Relaxed structures from a DFT study of a free-standing (-201) film of 4 cation layers cut from θ (C2/m) Al2O3; indexed on a 11.8 × 2.9 × 5.6 Å cell, bare

They can include metastable forms, forms that only their symmetry keeps from distorting, and reference structures, such as a clean host or a free molecule. Many lattices were held, and may come from another functional. Learned potentials proposed many of the starting structures, and made any amorphous part.

A film (8 Al and 12 O atoms), relaxed in r2SCAN+rVV10:
20
Lattice="2.9037 0 0 1.4518 7.0778 0 0 0 21.8" pbc="T T F"
O 2.9 5.612 7.006
Al 1.449 4.859 7.511
O 2.901 0.818 7.66
O 1.449 3.163 7.774
Al 2.901 7.052 8.305
Al 2.9 2.347 8.586
O 1.449 5.885 9.157
O 1.449 1.331 9.691
O 2.9 3.736 9.858
Al 1.449 4.566 10.362
Al 1.449 1.44 11.438
O 2.901 2.27 11.942
O 1.449 4.675 12.109
O 1.449 0.121 12.642
Al 2.901 3.659 13.214
Al 1.449 6.032 13.495
O 1.449 2.843 14.026
O 2.901 5.188 14.14
Al 1.449 1.146 14.289
O 2.901 0.394 14.794

A film (8 Al and 12 O atoms), relaxed in r2SCAN+rVV10:
20
Lattice="2.9037 0 0 1.4518 7.0778 0 0 0 23.4" pbc="T T F"
O 2.84 6.004 7.018
Al 1.388 5.276 7.601
O 2.825 1.365 7.821
O 1.421 3.667 8.224
Al 1.375 0.439 8.335
Al 2.866 2.781 9.002
O 1.394 6.315 9.122
O 1.342 1.696 9.908
O 2.937 4.232 10.414
Al 1.496 5.216 10.541
Al 1.121 1.195 11.602
O 1.833 6.55 11.721
O 2.589 1.895 12.342
O 1.308 4.283 13.282
Al 1.479 6.012 13.452
Al 2.712 3.059 13.778
O 2.927 6.676 14.14
O 1.262 2.337 14.66
Al 1.373 0.817 15.627
O 2.825 0.509 16.382
